Relaxed crystal structures

CsAsF4 (P21), relaxed in r2SCAN:
{"group": "P2_1", "cell": {"a": 4.877, "b": 6.45, "c": 7.896, "beta": 77.25}, "sites": [["Cs", "2a", 0.6263, 0.5, 0.2438], ["As", "2a", 0.0761, 0.0069, 0.2966], ["F", "2a", 0.4055, 0.965, 0.351], ["F", "2a", 0.2221, 0.1807, 0.1232], ["F", "2a", 0.0657, 0.2558, 0.4465], ["F", "2a", 0.1801, 0.7864, 0.1373]]}

CsAsF4 (P-421m), relaxed in r2SCAN:
{"group": "P-42_1m", "cell": {"a": 7.292, "c": 4.843}, "sites": [["Cs", "2b", 0, 0, 0.5], ["As", "2c", 0, 0.5, 0.0813], ["F", "4e", 0.1843, 0.6843, 0.1331], ["F", "4e", 0.3747, 0.8747, 0.6691]]}

KAsF4 (P21), relaxed in r2SCAN:
{"group": "P2_1", "cell": {"a": 4.672, "b": 5.903, "c": 7.267, "beta": 87.46}, "sites": [["K", "2a", 0.606, 0.5, 0.2472], ["As", "2a", 0.0895, -0.0008, 0.2646], ["F", "2a", 0.3642, 0.8858, 0.3971], ["F", "2a", 0.3443, 0.1218, 0.1056], ["F", "2a", 0.1414, 0.2737, 0.4044], ["F", "2a", 0.1341, 0.7268, 0.1231]]}

LiAsF4 (C2), relaxed in r2SCAN:
{"group": "I2", "cell": {"a": 5.177, "b": 5.747, "c": 6.436, "beta": 77.37}, "sites": [["As", "2a", 0, 0, 0], ["Li", "2b", 0.5, 0.385, 0], ["F", "4c", 0.2483, 0.2074, 0.8902], ["F", "4c", 0.1211, 0.0564, 0.2566]]}

BAsO4 (C2221), relaxed in r2SCAN:
{"group": "C222_1", "cell": {"a": 6.438, "b": 6.45, "c": 6.396}, "sites": [["B", "4a", 0.1811, 0, 0], ["As", "4b", 0, 0.3156, 0.25], ["O", "8c", 0.0478, 0.1838, 0.028], ["O", "8c", 0.1985, 0.4771, 0.3073]]}

NaAsF4 (P21212), relaxed in r2SCAN:
{"group": "P2_12_12", "cell": {"a": 5.622, "b": 5.706, "c": 5.608}, "sites": [["Na", "2a", 0, 0, 0.0448], ["As", "2b", 0, 0.5, 0.6099], ["F", "4c", 0.1415, 0.3153, 0.8308], ["F", "4c", 0.2273, 0.1962, 0.3249]]}
